Relaxed crystal structures

CaIn7 (Fm-3m), relaxed in r2SCAN+rVV10:
{"group": "Fm-3m", "cell": {"a": 9.356}, "sites": [["Ca", "4a", 0, 0, 0], ["In", "4b", 0.5, 0.5, 0.5], ["In", "24d", 0, 0.25, 0.25]]}

Na2Mg5In3 (I4/mmm), relaxed in r2SCAN+rVV10:
{"group": "I4/mmm", "cell": {"a": 4.516, "c": 24.799}, "sites": [["Na", "4e", 0, 0, 0.2967], ["Mg", "2a", 0, 0, 0], ["Mg", "8g", 0, 0.5, 0.0862], ["In", "2b", 0, 0, 0.5], ["In", "4e", 0, 0, 0.1644]]}

NaBaSn2 (Pnma), relaxed in r2SCAN+rVV10:
{"group": "Pnma", "cell": {"a": 8.027, "b": 5.116, "c": 13.316}, "sites": [["Na", "4c", 0.1383, 0.25, 0.0559], ["Ba", "4c", 0.1485, 0.25, 0.3497], ["Sn", "4c", 0.0281, 0.25, 0.8329], ["Sn", "4c", 0.1733, 0.25, 0.6386]]}

NaBaSn2 (Amm2), relaxed in r2SCAN+rVV10:
{"group": "Amm2", "cell": {"a": 4.544, "b": 5.015, "c": 12.556}, "sites": [["Ba", "2a", 0, 0, 0.135], ["Sn", "2a", 0, 0, 0.413], ["Na", "2b", 0.5, 0, 0.8621], ["Sn", "2b", 0.5, 0, 0.5559]]}
